Relaxed structures from a DFT study of Ta at the coincidence interface of Mo(110) with N-terminated WC-type TaN(0001)

They can include metastable forms and reference structures, such as a clean host or a free molecule. Learned potentials proposed many of the starting structures, and made any amorphous part.

A slab (Mo88N56Ta43), relaxed in r2SCAN with the first 43 atoms held:
187
Lattice="0 7.7175 0 -13.6428 0 0 0 0 34.03" pbc="T T F"
Ta -7.311 0.34 13.397
Ta -13.247 1.516 13.412
Ta -2.503 2.002 13.376
Ta -5.38 2.527 13.371
Ta -8.296 3.112 13.43
Ta -0.578 4.255 13.393
Ta -3.467 4.739 13.373
Ta -6.343 5.292 13.394
Ta -12.262 6.477 13.447
Ta -1.54 6.986 13.381
Ta -4.421 7.488 13.366
Ta -10.272 0.92 13.471
Ta -11.268 3.704 13.487
Ta -9.288 5.874 13.455
N -6.949 1.996 14.668
N -7.91 4.771 14.691
N -5.987 6.945 14.685
N -8.869 7.511 14.684
N -12.034 0.483 14.808
N -1.248 0.929 14.797
N -4.09 1.382 14.767
N -9.873 2.564 14.752
N -13.005 3.226 14.801
N -2.207 3.646 14.785
N -5.044 4.138 14.751
N -0.305 5.943 14.792
N -3.147 6.373 14.777
N -10.993 5.407 14.867
Mo -2.553 1.939 16.229
Mo -5.4 2.187 16.242
Mo -0.736 4.326 16.245
Mo -3.5 4.634 16.224
Mo -1.613 6.983 16.233
Mo -4.436 7.294 16.222
Mo -13.432 1.659 16.27
Mo -9.119 4.539 16.331
Mo -6.352 4.677 16.347
Mo -12.505 6.724 16.314
Mo -10.798 1.793 16.408
Mo -8.129 2.03 16.39
Mo -9.86 7.12 16.394
Mo -7.203 7.239 16.376
Mo -11.783 4.179 16.456
N -1.13 0.948 6.516
N -4.054 1.505 6.497
N -6.982 2.055 6.526
N -12.825 3.146 6.546
N -2.104 3.707 6.506
N -5.03 4.262 6.503
N -7.956 4.808 6.542
N -0.156 5.906 6.531
N -3.078 6.465 6.499
N -6.006 7.018 6.511
N -11.852 0.387 6.556
N -9.904 2.595 6.564
N -10.877 5.348 6.565
N -8.93 7.56 6.554
Ta -2.456 2.037 7.529
Ta -5.387 2.59 7.528
Ta -3.432 4.795 7.524
Ta -6.365 5.344 7.542
Ta -1.482 6.996 7.541
Ta -4.409 7.551 7.521
Ta -7.343 0.38 7.556
Ta -10.27 0.921 7.597
Ta -13.18 1.475 7.572
Ta -8.32 3.133 7.576
Ta -11.241 3.676 7.599
Ta -0.508 4.236 7.557
Ta -9.296 5.885 7.591
Ta -12.211 6.433 7.587
N -1.174 0.915 9.124
N -4.11 1.458 9.103
N -7.051 2.009 9.132
N -2.151 3.668 9.113
N -5.091 4.213 9.109
N -8.026 4.767 9.15
N -0.198 5.879 9.139
N -3.13 6.421 9.105
N -6.072 6.968 9.118
N -11.9 0.367 9.166
N -9.969 2.568 9.173
N -12.867 3.125 9.156
N -10.935 5.325 9.175
N -9 7.525 9.162
Ta -7.361 0.352 10.521
Ta -13.203 1.473 10.535
Ta -2.483 2.011 10.493
Ta -5.409 2.554 10.493
Ta -8.336 3.112 10.542
Ta -0.534 4.226 10.519
Ta -3.459 4.762 10.489
Ta -6.385 5.311 10.509
Ta -1.508 6.977 10.504
Ta -4.433 7.515 10.487
Ta -10.284 0.916 10.566
Ta -11.257 3.676 10.572
Ta -9.311 5.872 10.558
Ta -12.229 6.434 10.555
N -4.101 1.441 11.929
N -2.164 3.663 11.944
N -5.074 4.196 11.937
N -3.132 6.407 11.933
N -6.044 6.954 11.939
N -11.914 0.385 12.007
N -1.191 0.92 11.955
N -7.023 2.002 11.95
N -9.959 2.572 12.016
N -12.886 3.145 11.994
N -8.001 4.765 11.974
N -10.94 5.336 12.027
N -0.218 5.893 11.973
N -8.982 7.523 11.99
Mo -0.847 0.584 18.502
Mo -6.304 0.711 18.495
Mo -3.575 0.687 18.475
Mo -1.766 3.198 18.493
Mo -7.24 3.28 18.496
Mo -4.481 3.278 18.483
Mo -13.587 5.703 18.542
Mo -8.163 5.827 18.525
Mo -2.665 5.807 18.475
Mo -5.398 5.855 18.479
Mo -11.802 0.551 18.595
Mo -9.061 0.658 18.605
Mo -12.708 3.113 18.619
Mo -9.972 3.192 18.626
Mo -10.877 5.727 18.612
Mo -2.692 1.946 20.738
Mo -5.415 1.98 20.736
Mo -3.605 4.538 20.732
Mo -4.501 7.118 20.731
Mo -1.787 7.082 20.742
Mo -13.616 1.922 20.775
Mo -10.862 1.913 20.816
Mo -8.12 1.942 20.792
Mo -11.792 4.488 20.812
Mo -9.031 4.498 20.795
Mo -6.317 4.544 20.755
Mo -0.889 4.508 20.762
Mo -12.703 7.061 20.785
Mo -9.949 7.064 20.798
Mo -7.217 7.098 20.771
Mo -11.793 0.63 23.001
Mo -6.315 0.647 22.994
Mo -0.886 0.639 22.982
Mo -9.03 0.652 23.022
Mo -3.611 0.651 22.965
Mo -12.709 3.215 22.998
Mo -9.952 3.225 23.004
Mo -7.227 3.225 23.016
Mo -4.51 3.222 22.975
Mo -1.797 3.221 22.974
Mo -13.621 5.786 22.99
Mo -10.868 5.787 23.007
Mo -8.134 5.795 23.011
Mo -5.423 5.788 22.99
Mo -2.703 5.794 22.98
Mo -13.632 1.935 25.238
Ta -10.874 1.934 25.245
Mo -5.434 1.948 25.238
Mo -2.69 1.926 25.209
Mo -11.796 4.523 25.228
Mo -6.322 4.507 25.248
Mo -3.601 4.503 25.229
Mo -0.879 4.499 25.236
Mo -12.702 7.066 25.241
Mo -9.952 7.061 25.249
Mo -7.224 7.076 25.239
Mo -4.508 7.075 25.223
Mo -1.785 7.076 25.221
Mo -8.112 1.933 25.262
Mo -9.031 4.494 25.265
Mo -9.053 0.564 27.329
Mo -6.287 0.609 27.34
Mo -3.608 0.657 27.348
Mo -4.427 3.207 27.337
Mo -8.159 5.812 27.347
Mo -2.679 5.82 27.348
Mo -5.414 5.854 27.326
Mo -11.825 0.592 27.387
Mo -0.886 0.674 27.358
Mo -12.662 3.205 27.377
Mo -1.833 3.224 27.37
Mo -10.061 3.269 27.396
Mo -13.612 5.748 27.363
Mo -10.877 5.762 27.377

A slab (Mo88N56Ta43), relaxed in r2SCAN with the first 43 atoms held:
187
Lattice="0 7.7175 0 -13.6428 0 0 0 0 34.03" pbc="T T F"
Ta -7.311 0.34 13.397
Ta -13.247 1.516 13.412
Ta -2.503 2.002 13.376
Ta -5.38 2.527 13.371
Ta -8.296 3.112 13.43
Ta -0.578 4.255 13.393
Ta -3.467 4.739 13.373
Ta -6.343 5.292 13.394
Ta -12.262 6.477 13.447
Ta -1.54 6.986 13.381
Ta -4.421 7.488 13.366
Ta -10.272 0.92 13.471
Ta -11.268 3.704 13.487
Ta -9.288 5.874 13.455
N -6.949 1.996 14.668
N -7.91 4.771 14.691
N -5.987 6.945 14.685
N -8.869 7.511 14.684
N -12.034 0.483 14.808
N -1.248 0.929 14.797
N -4.09 1.382 14.767
N -9.873 2.564 14.752
N -13.005 3.226 14.801
N -2.207 3.646 14.785
N -5.044 4.138 14.751
N -0.305 5.943 14.792
N -3.147 6.373 14.777
N -10.993 5.407 14.867
Mo -2.553 1.939 16.229
Mo -5.4 2.187 16.242
Mo -0.736 4.326 16.245
Mo -3.5 4.634 16.224
Mo -1.613 6.983 16.233
Mo -4.436 7.294 16.222
Mo -13.432 1.659 16.27
Mo -9.119 4.539 16.331
Mo -6.352 4.677 16.347
Mo -12.505 6.724 16.314
Mo -10.798 1.793 16.408
Mo -8.129 2.03 16.39
Mo -9.86 7.12 16.394
Mo -7.203 7.239 16.376
Mo -11.783 4.179 16.456
N -1.131 0.949 6.517
N -4.055 1.506 6.498
N -6.983 2.056 6.526
N -12.826 3.148 6.547
N -2.105 3.708 6.507
N -5.031 4.263 6.503
N -7.957 4.809 6.543
N -0.157 5.907 6.531
N -3.08 6.466 6.5
N -6.007 7.019 6.512
N -11.853 0.388 6.557
N -9.905 2.596 6.564
N -10.879 5.349 6.565
N -8.931 7.561 6.554
Ta -2.457 2.037 7.53
Ta -5.387 2.59 7.528
Ta -3.432 4.795 7.524
Ta -6.365 5.345 7.542
Ta -1.482 6.996 7.541
Ta -4.41 7.552 7.521
Ta -7.344 0.38 7.557
Ta -10.27 0.921 7.597
Ta -13.181 1.476 7.572
Ta -8.321 3.133 7.576
Ta -11.241 3.676 7.6
Ta -0.509 4.236 7.557
Ta -9.296 5.885 7.591
Ta -12.211 6.433 7.588
N -1.173 0.915 9.124
N -4.11 1.458 9.104
N -7.05 2.01 9.132
N -2.151 3.668 9.113
N -5.091 4.213 9.109
N -8.026 4.768 9.15
N -0.197 5.879 9.14
N -3.129 6.421 9.106
N -6.071 6.968 9.118
N -11.9 0.367 9.166
N -9.968 2.568 9.173
N -12.867 3.125 9.156
N -10.934 5.325 9.175
N -8.999 7.526 9.162
Ta -7.361 0.352 10.521
Ta -13.203 1.473 10.536
Ta -2.483 2.011 10.494
Ta -5.409 2.554 10.493
Ta -8.336 3.112 10.542
Ta -0.534 4.226 10.519
Ta -3.458 4.762 10.489
Ta -6.385 5.311 10.509
Ta -1.508 6.977 10.504
Ta -4.433 7.515 10.487
Ta -10.284 0.916 10.566
Ta -11.256 3.676 10.572
Ta -9.31 5.872 10.559
Ta -12.229 6.434 10.555
N -4.101 1.441 11.929
N -2.164 3.663 11.943
N -5.073 4.197 11.937
N -3.132 6.407 11.933
N -6.044 6.954 11.939
N -11.914 0.385 12.007
N -1.191 0.92 11.956
N -7.023 2.002 11.95
N -9.959 2.572 12.016
N -12.885 3.145 11.994
N -8.001 4.765 11.974
N -10.94 5.336 12.027
N -0.218 5.893 11.973
N -8.981 7.523 11.99
Mo -0.846 0.586 18.499
Mo -6.304 0.713 18.493
Mo -3.575 0.688 18.473
Mo -1.765 3.2 18.496
Mo -7.238 3.284 18.493
Mo -4.483 3.28 18.48
Mo -13.589 5.704 18.543
Mo -8.165 5.828 18.525
Mo -2.665 5.805 18.477
Mo -5.399 5.855 18.476
Mo -11.802 0.552 18.597
Mo -9.059 0.663 18.604
Mo -12.706 3.114 18.62
Mo -9.972 3.196 18.625
Mo -10.877 5.729 18.612
Mo -5.414 1.982 20.74
Mo -2.688 1.956 20.735
Mo -3.601 4.542 20.729
Mo -4.501 7.123 20.731
Mo -1.787 7.089 20.745
Mo -13.616 1.926 20.779
Mo -10.864 1.918 20.817
Mo -8.125 1.941 20.786
Mo -11.795 4.489 20.808
Mo -9.032 4.5 20.795
Mo -6.316 4.548 20.76
Mo -0.883 4.512 20.76
Mo -12.702 7.065 20.787
Mo -9.952 7.063 20.802
Mo -7.214 7.101 20.769
Mo -11.791 0.644 23.008
Mo -3.604 0.648 22.957
Mo -0.885 0.648 22.984
Mo -9.039 0.66 23.004
Mo -6.319 0.658 22.981
Mo -12.705 3.209 22.996
Mo -9.957 3.223 23.005
Mo -7.216 3.244 23.008
Mo -4.506 3.221 22.974
Mo -1.801 3.221 22.983
Mo -13.624 5.796 22.998
Mo -10.86 5.803 23.007
Mo -8.134 5.813 23.015
Mo -5.423 5.787 22.985
Mo -2.697 5.799 22.962
Mo -8.141 1.927 25.181
Mo -5.435 1.957 25.217
Mo -2.693 1.952 25.204
Ta -11.782 4.504 25.244
Mo -3.617 4.542 25.227
Mo -0.898 4.519 25.234
Mo -9.962 7.072 25.239
Mo -7.197 7.075 25.235
Mo -4.497 7.093 25.159
Mo -1.802 7.107 25.245
Mo -13.612 1.934 25.253
Mo -10.856 1.898 25.267
Mo -9.008 4.483 25.261
Mo -6.315 4.509 25.266
Mo -12.711 7.099 25.253
Mo -3.68 0.715 27.347
Mo -9.949 3.157 27.327
Mo -1.808 3.231 27.344
Mo -4.403 3.308 27.322
Mo -8.238 5.72 27.342
Mo -2.73 5.868 27.322
Mo -11.786 0.628 27.376
Mo -8.959 0.573 27.377
Mo -0.9 0.679 27.373
Mo -12.683 3.215 27.398
Mo -10.843 5.805 27.384
Mo -0.005 5.783 27.355
Mo -6.745 1.787 27.525
Mo -5.878 7.183 27.532

A slab (Mo88N56Ta43), relaxed in r2SCAN with the first 43 atoms held:
187
Lattice="0 7.7175 0 -13.6428 0 0 0 0 34.03" pbc="T T F"
Ta -7.311 0.34 13.397
Ta -13.247 1.516 13.412
Ta -2.503 2.002 13.376
Ta -5.38 2.527 13.371
Ta -8.296 3.112 13.43
Ta -0.578 4.255 13.393
Ta -3.467 4.739 13.373
Ta -6.343 5.292 13.394
Ta -12.262 6.477 13.447
Ta -1.54 6.986 13.381
Ta -4.421 7.488 13.366
Ta -10.272 0.92 13.471
Ta -11.268 3.704 13.487
Ta -9.288 5.874 13.455
N -6.949 1.996 14.668
N -7.91 4.771 14.691
N -5.987 6.945 14.685
N -8.869 7.511 14.684
N -12.034 0.483 14.808
N -1.248 0.929 14.797
N -4.09 1.382 14.767
N -9.873 2.564 14.752
N -13.005 3.226 14.801
N -2.207 3.646 14.785
N -5.044 4.138 14.751
N -0.305 5.943 14.792
N -3.147 6.373 14.777
N -10.993 5.407 14.867
Mo -2.553 1.939 16.229
Mo -5.4 2.187 16.242
Mo -0.736 4.326 16.245
Mo -3.5 4.634 16.224
Mo -1.613 6.983 16.233
Mo -4.436 7.294 16.222
Mo -13.432 1.659 16.27
Mo -9.119 4.539 16.331
Mo -6.352 4.677 16.347
Mo -12.505 6.724 16.314
Mo -10.798 1.793 16.408
Mo -8.129 2.03 16.39
Mo -9.86 7.12 16.394
Mo -7.203 7.239 16.376
Mo -11.783 4.179 16.456
N -1.131 0.949 6.517
N -4.055 1.506 6.498
N -6.983 2.056 6.526
N -12.826 3.148 6.547
N -2.105 3.708 6.507
N -5.031 4.263 6.503
N -7.957 4.809 6.543
N -0.157 5.907 6.531
N -3.08 6.466 6.499
N -6.007 7.018 6.512
N -11.853 0.388 6.557
N -9.905 2.596 6.564
N -10.879 5.349 6.565
N -8.932 7.56 6.554
Ta -2.457 2.037 7.529
Ta -5.388 2.59 7.528
Ta -3.433 4.795 7.524
Ta -6.365 5.344 7.542
Ta -1.482 6.996 7.541
Ta -4.41 7.551 7.522
Ta -7.344 0.38 7.556
Ta -10.271 0.921 7.597
Ta -13.181 1.476 7.572
Ta -8.321 3.133 7.576
Ta -11.241 3.676 7.6
Ta -0.509 4.236 7.557
Ta -9.297 5.885 7.591
Ta -12.211 6.433 7.588
N -1.173 0.915 9.124
N -4.11 1.458 9.104
N -7.05 2.01 9.132
N -2.151 3.668 9.113
N -5.091 4.213 9.109
N -8.026 4.768 9.15
N -0.197 5.879 9.139
N -3.129 6.421 9.106
N -6.071 6.968 9.118
N -11.9 0.367 9.166
N -9.968 2.568 9.173
N -12.867 3.125 9.156
N -10.934 5.325 9.175
N -8.999 7.526 9.162
Ta -7.361 0.352 10.521
Ta -13.203 1.473 10.536
Ta -2.483 2.011 10.494
Ta -5.409 2.554 10.493
Ta -8.336 3.112 10.542
Ta -0.534 4.226 10.519
Ta -3.458 4.762 10.489
Ta -6.385 5.311 10.509
Ta -1.508 6.977 10.504
Ta -4.433 7.515 10.487
Ta -10.284 0.916 10.566
Ta -11.256 3.676 10.572
Ta -9.31 5.872 10.559
Ta -12.229 6.434 10.555
N -4.101 1.441 11.929
N -2.164 3.663 11.944
N -5.073 4.197 11.937
N -3.132 6.407 11.933
N -6.044 6.954 11.939
N -11.914 0.385 12.007
N -1.191 0.92 11.956
N -7.023 2.002 11.95
N -9.959 2.572 12.016
N -12.885 3.145 11.994
N -8.001 4.765 11.974
N -10.94 5.336 12.027
N -0.218 5.893 11.973
N -8.981 7.523 11.99
Mo -0.846 0.587 18.501
Mo -6.305 0.712 18.495
Mo -3.574 0.69 18.471
Mo -1.765 3.201 18.494
Mo -7.241 3.284 18.493
Mo -4.482 3.28 18.481
Mo -13.588 5.705 18.543
Mo -8.165 5.829 18.525
Mo -2.664 5.806 18.479
Mo -5.4 5.856 18.475
Mo -11.802 0.552 18.596
Mo -9.063 0.662 18.603
Mo -12.707 3.114 18.621
Mo -9.974 3.196 18.626
Mo -10.879 5.73 18.612
Mo -5.413 1.983 20.738
Mo -2.688 1.954 20.738
Mo -3.598 4.542 20.727
Mo -4.499 7.121 20.736
Mo -1.782 7.089 20.742
Mo -13.614 1.926 20.777
Mo -10.869 1.919 20.819
Mo -8.129 1.943 20.788
Mo -11.797 4.489 20.812
Mo -9.038 4.502 20.794
Mo -6.317 4.548 20.758
Mo -0.882 4.512 20.766
Mo -12.701 7.065 20.789
Mo -9.953 7.064 20.802
Mo -7.219 7.103 20.765
Mo -11.79 0.641 23.013
Mo -3.598 0.649 22.955
Mo -0.884 0.648 22.995
Mo -9.046 0.656 23.005
Mo -6.318 0.661 22.979
Mo -12.703 3.215 23.014
Mo -9.968 3.224 23.009
Mo -7.225 3.245 22.994
Mo -4.508 3.223 22.965
Mo -1.794 3.222 22.984
Mo -13.619 5.79 23.003
Mo -10.87 5.791 23.021
Mo -8.136 5.808 23.012
Mo -5.427 5.799 22.97
Mo -2.694 5.794 22.971
Mo -13.61 1.938 25.248
Mo -8.148 1.922 25.165
Mo -5.429 1.956 25.185
Mo -2.71 1.969 25.229
Mo -9.027 4.474 25.245
Mo -0.877 4.516 25.242
Mo -3.613 4.556 25.194
Mo -9.958 7.049 25.24
Mo -7.196 7.077 25.234
Mo -4.501 7.101 25.16
Mo -1.792 7.113 25.241
Mo -10.863 1.905 25.27
Mo -11.79 4.5 25.257
Mo -6.314 4.506 25.274
Mo -12.704 7.078 25.256
Mo -3.7 0.69 27.348
Mo -9.933 3.147 27.324
Mo -1.799 3.229 27.349
Mo -8.182 5.643 27.319
Mo -10.87 5.761 27.348
Mo -2.721 5.857 27.314
Mo -8.986 0.531 27.364
Mo -11.787 0.614 27.369
Mo -0.891 0.668 27.361
Mo -12.684 3.228 27.363
Ta -4.534 3.376 27.364
Mo -0.002 5.794 27.365
Mo -6.805 1.765 27.491
Mo -5.877 7.109 27.525

A slab (Mo88N56Ta43), relaxed in r2SCAN with the first 43 atoms held:
187
Lattice="0 7.7175 0 -13.6428 0 0 0 0 34.03" pbc="T T F"
Ta -7.311 0.34 13.397
Ta -13.247 1.516 13.412
Ta -2.503 2.002 13.376
Ta -5.38 2.527 13.371
Ta -8.296 3.112 13.43
Ta -0.578 4.255 13.393
Ta -3.467 4.739 13.373
Ta -6.343 5.292 13.394
Ta -12.262 6.477 13.447
Ta -1.54 6.986 13.381
Ta -4.421 7.488 13.366
Ta -10.272 0.92 13.471
Ta -11.268 3.704 13.487
Ta -9.288 5.874 13.455
N -6.949 1.996 14.668
N -7.91 4.771 14.691
N -5.987 6.945 14.685
N -8.869 7.511 14.684
N -12.034 0.483 14.808
N -1.248 0.929 14.797
N -4.09 1.382 14.767
N -9.873 2.564 14.752
N -13.005 3.226 14.801
N -2.207 3.646 14.785
N -5.044 4.138 14.751
N -0.305 5.943 14.792
N -3.147 6.373 14.777
N -10.993 5.407 14.867
Mo -2.553 1.939 16.229
Mo -5.4 2.187 16.242
Mo -0.736 4.326 16.245
Mo -3.5 4.634 16.224
Mo -1.613 6.983 16.233
Mo -4.436 7.294 16.222
Mo -13.432 1.659 16.27
Mo -9.119 4.539 16.331
Mo -6.352 4.677 16.347
Mo -12.505 6.724 16.314
Mo -10.798 1.793 16.408
Mo -8.129 2.03 16.39
Mo -9.86 7.12 16.394
Mo -7.203 7.239 16.376
Mo -11.783 4.179 16.456
N -1.132 0.95 6.517
N -4.056 1.506 6.498
N -6.984 2.056 6.526
N -12.827 3.148 6.547
N -2.106 3.709 6.507
N -5.032 4.263 6.503
N -7.958 4.809 6.543
N -0.158 5.908 6.531
N -3.081 6.467 6.5
N -6.008 7.019 6.512
N -11.854 0.389 6.557
N -9.906 2.596 6.564
N -10.88 5.349 6.565
N -8.933 7.561 6.554
Ta -2.457 2.037 7.529
Ta -5.388 2.59 7.528
Ta -3.433 4.795 7.524
Ta -6.366 5.345 7.542
Ta -1.483 6.996 7.541
Ta -4.41 7.552 7.522
Ta -7.344 0.38 7.556
Ta -10.271 0.921 7.597
Ta -13.181 1.476 7.572
Ta -8.321 3.133 7.576
Ta -11.241 3.676 7.599
Ta -0.509 4.237 7.557
Ta -9.297 5.885 7.591
Ta -12.211 6.434 7.587
N -1.173 0.915 9.124
N -4.109 1.458 9.104
N -7.05 2.01 9.132
N -2.151 3.668 9.113
N -5.091 4.213 9.109
N -8.026 4.768 9.15
N -0.197 5.879 9.139
N -3.129 6.421 9.106
N -6.071 6.968 9.118
N -11.9 0.367 9.166
N -9.968 2.568 9.173
N -12.867 3.125 9.156
N -10.934 5.325 9.175
N -8.999 7.526 9.162
Ta -7.361 0.352 10.521
Ta -13.203 1.473 10.536
Ta -2.483 2.011 10.494
Ta -5.409 2.554 10.493
Ta -8.336 3.112 10.542
Ta -0.534 4.226 10.519
Ta -3.458 4.762 10.489
Ta -6.385 5.311 10.509
Ta -1.508 6.977 10.504
Ta -4.433 7.515 10.487
Ta -10.284 0.916 10.566
Ta -11.256 3.676 10.572
Ta -9.31 5.872 10.559
Ta -12.229 6.434 10.555
N -4.101 1.441 11.929
N -2.164 3.663 11.944
N -5.073 4.197 11.937
N -3.132 6.407 11.933
N -6.044 6.954 11.939
N -11.914 0.385 12.007
N -1.191 0.92 11.956
N -7.022 2.002 11.95
N -9.959 2.572 12.016
N -12.885 3.145 11.994
N -8.001 4.765 11.974
N -10.94 5.336 12.027
N -0.218 5.893 11.973
N -8.982 7.523 11.99
Mo -0.844 0.59 18.5
Mo -6.301 0.716 18.493
Mo -3.572 0.691 18.472
Mo -1.764 3.203 18.495
Mo -7.237 3.286 18.492
Mo -4.481 3.283 18.48
Mo -13.587 5.709 18.544
Mo -8.162 5.832 18.525
Mo -2.662 5.808 18.478
Mo -5.397 5.858 18.475
Mo -11.799 0.556 18.596
Mo -9.059 0.666 18.604
Mo -12.705 3.118 18.62
Mo -9.97 3.2 18.624
Mo -10.877 5.733 18.613
Mo -5.411 1.987 20.738
Mo -2.682 1.961 20.738
Mo -3.594 4.547 20.729
Mo -4.495 7.128 20.733
Mo -1.781 7.096 20.748
Mo -13.61 1.934 20.776
Mo -10.865 1.927 20.817
Mo -8.122 1.948 20.785
Mo -11.791 4.497 20.809
Mo -9.031 4.507 20.794
Mo -0.876 4.519 20.764
Mo -6.311 4.554 20.76
Mo -12.698 7.072 20.79
Mo -9.947 7.071 20.801
Mo -7.212 7.106 20.764
Mo -11.786 0.655 23.008
Mo -9.04 0.668 22.998
Mo -6.312 0.666 22.98
Mo -3.599 0.662 22.958
Mo -0.874 0.657 22.994
Mo -12.698 3.228 23.016
Mo -9.954 3.236 23.009
Mo -4.498 3.23 22.975
Mo -1.786 3.233 22.982
Mo -7.21 3.253 23.006
Mo -13.61 5.804 23.001
Mo -10.862 5.804 23.017
Mo -8.129 5.817 23.012
Mo -5.416 5.799 22.972
Mo -2.684 5.807 22.959
Mo -8.141 1.93 25.177
Mo -5.444 1.948 25.218
Mo -13.595 1.961 25.246
Mo -2.682 1.978 25.202
Mo -11.773 4.521 25.246
Mo -3.615 4.545 25.198
Mo -9.955 7.077 25.227
Mo -7.2 7.066 25.21
Mo -4.484 7.099 25.16
Mo -1.788 7.132 25.234
Mo -10.857 1.928 25.262
Mo -9.017 4.489 25.252
Mo -6.311 4.508 25.264
Mo -0.877 4.543 25.253
Mo -12.69 7.098 25.252
Mo -8.957 0.596 27.342
Mo -9.948 3.184 27.328
Mo -4.4 3.339 27.321
Mo -8.193 5.735 27.311
Mo -10.848 5.797 27.344
Mo -11.767 0.65 27.366
Mo -0.896 0.674 27.364
Mo -3.678 0.788 27.364
Mo -12.652 3.238 27.365
Mo -1.787 3.256 27.354
Mo -13.597 5.802 27.365
Ta -2.755 5.892 27.416
Mo -6.745 1.867 27.523
Mo -5.854 7.255 27.514
